Relaxed structures: Cs2Cu3HfF12

One point defect at a time was put into Cs2Cu3HfF12: F vacancy (1-fold site); Cs interstitial. The perfect cell has 36 atoms. Its lattice was held, and the atoms relaxed.

A neutral Cs interstitial in Cs2Cu3HfF12 (R-3m), 36-atom cell, spin-polarized, not the ground state, relaxed in r2SCAN:
37
Lattice="-3.5627 6.1707 0 3.5627 6.1707 0 0 -4.1138 -13.6865" pbc="T T T"
F 0.074 6.473 -12.935
Cs 0.022 -0.142 -12.698
F -2.292 2.858 -12.666
F 2.35 2.789 -12.614
F 1.479 4.764 -11.088
F 0.134 2.404 -10.976
F -1.349 4.829 -10.851
Cu 0.119 6.028 -10.653
Cu -1.677 2.969 -10.567
Cu 1.906 2.981 -10.537
F -2.027 1.098 -10.279
F 2.365 1.161 -10.057
F 0.097 -2.696 -9.888
Cs 0.231 -0.095 -8.562
F 1.049 4.882 -8.378
F -0.848 2.99 -8.324
Cs 0.467 7.635 -7.602
F 1.437 2.317 -6.97
Hf 0.198 3.886 -6.853
F -1.167 5.327 -6.742
F 1.589 4.759 -5.723
F -0.893 2.867 -5.515
Cs -0.255 8.845 -4.409
F -0.248 5.763 -3.968
F 1.021 1.003 -3.826
F 1.842 7.229 -3.353
Cu -0.273 2.326 -3.271
Cu -1.942 5.464 -3.218
Cu 1.438 5.415 -3.075
F 1.154 3.561 -2.862
F -1.605 3.629 -2.791
F -0.132 11.36 -2.356
F -0.083 1.744 -1.146
F -1.678 5.752 -1.035
F 1.625 5.603 -0.875
Cs 0.072 8.041 -0.489
Hf -0.004 -0.066 -0.321

A neutral Cs interstitial in Cs2Cu3HfF12 (R-3m), 36-atom cell, spin-polarized, not the ground state, relaxed in PBEsol:
37
Lattice="-3.5522 6.1526 0 3.5522 6.1526 0 0 -4.1017 -13.7502" pbc="T T T"
F 0.12 6.39 -13.027
F -2.328 2.854 -12.765
Cs -0.01 -0.156 -12.742
F 2.287 2.668 -12.656
F 1.48 4.778 -11.108
F 0.138 2.395 -10.956
F -1.326 4.878 -11.028
Cu -1.658 3.02 -10.676
Cu 0.135 6.057 -10.711
Cu 1.914 2.993 -10.597
F -1.999 1.141 -10.323
F 2.388 1.185 -10.071
F 0.113 -2.59 -10.034
Cs 0.382 -0.097 -8.514
F -0.985 3.579 -8.364
F 1.218 5.165 -8.208
Cs 0.511 7.926 -7.758
F 1.323 2.468 -7.257
Hf 0.223 4.093 -6.831
F -0.93 5.699 -6.58
F -0.937 2.984 -5.634
F 1.672 4.595 -5.551
Cs -0.305 8.514 -4.461
F 0.978 0.821 -3.862
F -0.263 5.572 -3.885
F 1.851 7.029 -3.468
Cu -0.29 2.168 -3.297
Cu -1.982 5.272 -3.21
Cu 1.467 5.216 -3.115
F 1.168 3.362 -2.86
F -1.675 3.429 -2.839
F -0.167 11.174 -2.328
F -0.226 1.683 -1.142
F -1.711 5.715 -1.059
F 1.584 5.509 -0.875
Cs 0.067 7.954 -0.508
Hf 3.507 6.031 -0.325
